Relaxed surfaces of Rh5Bi8 (P-1)

Miller indices refer to the conventional cell with roughly a = 6.8 Å, b = 7.1 Å, c = 7.1 Å, alpha = 73.4°, beta = 112.1°, gamma = 90.3°. A slab's termination, or an adsorbate's site, needn't be the most stable one. Unless it was free, the lattice is the bulk crystal's, which may come from another functional.

A (10-1) slab with C added as an adsorbate (16 Bi, 1 C and 10 Rh atoms), relaxed in RPBE with the first 16 atoms held:
27
Lattice="7.3839 0 0 2.2372 7.61 0 0 0 24.2367" pbc="T T F"
Bi 0.945 2.507 5.871
Bi 7.034 6.457 6.399
Rh 3.26 1.1 6.589
Bi 4.609 3.442 6.645
Rh 6.163 1.175 6.868
Bi 3.272 7.013 6.977
Rh 7.072 3.982 7.874
Rh 7.865 6.781 9.045
Bi 2.178 4.425 9.127
Bi 3.342 0.903 9.251
Bi 6.972 1.563 9.436
Rh 3.36 6.876 9.839
Bi 5.629 5.207 9.903
Bi 8.13 6.48 11.834
Rh 3.015 4.812 11.898
Bi 4.55 2.514 12.3
Bi 8.066 3.226 12.195
Bi 4.261 7.309 12.612
Rh 5.85 4.964 12.851
Rh 4.585 0.203 13.855
Rh 1.819 2.242 14.581
Rh 6.275 2.592 14.656
Bi 3.562 4.532 14.705
C 7.901 3.468 15.116
Bi 7.199 0.067 15.173
Bi 6.727 5.459 15.532
Bi 4.083 1.609 16.158

A (10-1) slab with C added as an adsorbate (16 Bi, 1 C and 10 Rh atoms), relaxed in RPBE with the first 16 atoms held:
27
Lattice="7.3839 0 0 2.2372 7.61 0 0 0 24.2367" pbc="T T F"
Bi 0.945 2.507 5.871
Bi 7.034 6.457 6.399
Rh 3.26 1.1 6.589
Bi 4.609 3.442 6.645
Rh 6.163 1.175 6.868
Bi 3.272 7.013 6.977
Rh 7.072 3.982 7.874
Rh 7.865 6.781 9.045
Bi 2.178 4.425 9.127
Bi 3.342 0.903 9.251
Bi 6.972 1.563 9.436
Rh 3.36 6.876 9.839
Bi 5.629 5.207 9.903
Bi 8.13 6.48 11.834
Rh 3.015 4.812 11.898
Bi 4.55 2.514 12.3
Bi 8.156 3.193 12.492
Bi 4.233 7.264 12.578
Rh 5.905 4.883 12.827
Rh 4.5 0.238 13.849
Bi 3.117 4.631 14.782
Bi 7.132 0.296 14.896
Rh 5.35 2.837 15.077
Rh 0.856 2.881 15.257
Bi 6.752 5.436 15.406
Bi 3.168 1.437 15.983
C 6.713 2.811 16.293

A (10-1) slab (16 Bi and 10 Rh atoms), relaxed in RPBE with the first 16 atoms held:
26
Lattice="7.3839 0 0 2.2372 7.61 0 0 0 24.2367" pbc="T T F"
Bi 0.945 2.507 5.871
Bi 7.034 6.457 6.399
Rh 3.26 1.1 6.589
Bi 4.609 3.442 6.645
Rh 6.163 1.175 6.868
Bi 3.272 7.013 6.977
Rh 7.072 3.982 7.874
Rh 7.865 6.781 9.045
Bi 2.178 4.425 9.127
Bi 3.342 0.903 9.251
Bi 6.972 1.563 9.436
Rh 3.36 6.876 9.839
Bi 5.629 5.207 9.903
Bi 8.13 6.48 11.834
Rh 3.015 4.812 11.898
Bi 4.55 2.514 12.3
Bi 8.176 3.176 12.488
Bi 4.197 7.264 12.607
Rh 5.886 4.909 12.695
Rh 4.454 0.087 13.867
Bi 3.105 4.672 14.76
Rh 5.365 2.899 14.867
Bi 6.911 0.632 15.109
Rh 0.882 2.97 15.149
Bi 6.736 5.228 15.331
Bi 3.202 1.566 15.861

A (10-1) slab (16 Bi and 10 Rh atoms), relaxed in RPBE with the first 16 atoms held:
26
Lattice="7.3839 0 0 2.2372 7.61 0 0 0 24.2367" pbc="T T F"
Bi 0.945 2.507 5.871
Bi 7.034 6.457 6.399
Rh 3.26 1.1 6.589
Bi 4.609 3.442 6.645
Rh 6.163 1.175 6.868
Bi 3.272 7.013 6.977
Rh 7.072 3.982 7.874
Rh 7.865 6.781 9.045
Bi 2.178 4.425 9.127
Bi 3.342 0.903 9.251
Bi 6.972 1.563 9.436
Rh 3.36 6.876 9.839
Bi 5.629 5.207 9.903
Bi 8.13 6.48 11.834
Rh 3.015 4.812 11.898
Bi 4.55 2.514 12.3
Bi 8.111 3.169 12.317
Bi 4.357 7.179 12.549
Rh 5.926 4.896 12.714
Rh 4.652 0.123 13.996
Rh 2.264 1.8 14.172
Bi 2.736 4.522 14.734
Rh 5.142 2.99 14.892
Bi 7.123 1.132 15.155
Bi 6.844 5.17 15.259
Bi 3.741 1.207 16.374
